Relaxed surfaces of ScPt3 (Pm-3m)

Miller indices refer to the conventional cell with roughly a = 4.0 Å. A slab's termination, or an adsorbate's site, needn't be the most stable one. Unless it was free, the lattice is the bulk crystal's, which may come from another functional.

A (111) slab with OH added as an adsorbate (1 H, 1 O, 12 Pt and 4 Sc atoms), relaxed in RPBE with the first 8 atoms held:
18
Lattice="5.7029 0 0 2.8515 4.9389 0 0 0 21.8846" pbc="T T F"
Pt 1.45 0.837 6.223
Pt 4.253 0.837 6.223
Pt 2.851 3.264 6.223
Sc 5.703 3.293 6.199
Sc 2.851 1.646 8.466
Pt 5.703 1.648 8.536
Pt 4.279 4.115 8.536
Pt 7.127 4.115 8.536
Pt 4.286 2.472 10.844
Pt 7.118 2.475 10.843
Sc 5.7 0.002 10.879
Pt 5.698 4.921 10.851
Pt 1.397 0.824 13.099
Pt 4.294 0.816 13.098
Pt 2.849 3.323 13.094
Sc 5.697 3.301 13.686
O 5.64 3.366 15.551
H 5.417 3.57 16.466

A (111) slab (12 Pt and 4 Sc atoms), relaxed in RPBE with the first 8 atoms held:
16
Lattice="5.7029 0 0 2.8515 4.9389 0 0 0 21.8846" pbc="T T F"
Pt 1.45 0.837 6.223
Pt 4.253 0.837 6.223
Pt 2.851 3.264 6.223
Sc 5.703 3.293 6.199
Sc 2.851 1.646 8.466
Pt 5.703 1.648 8.536
Pt 4.279 4.115 8.536
Pt 7.127 4.115 8.536
Sc 0 0 10.921
Pt 4.279 2.471 10.851
Pt 7.127 2.47 10.851
Pt 5.703 4.938 10.851
Pt 1.402 0.809 13.16
Pt 4.301 0.81 13.16
Pt 2.851 3.321 13.161
Sc 5.703 3.293 13.188
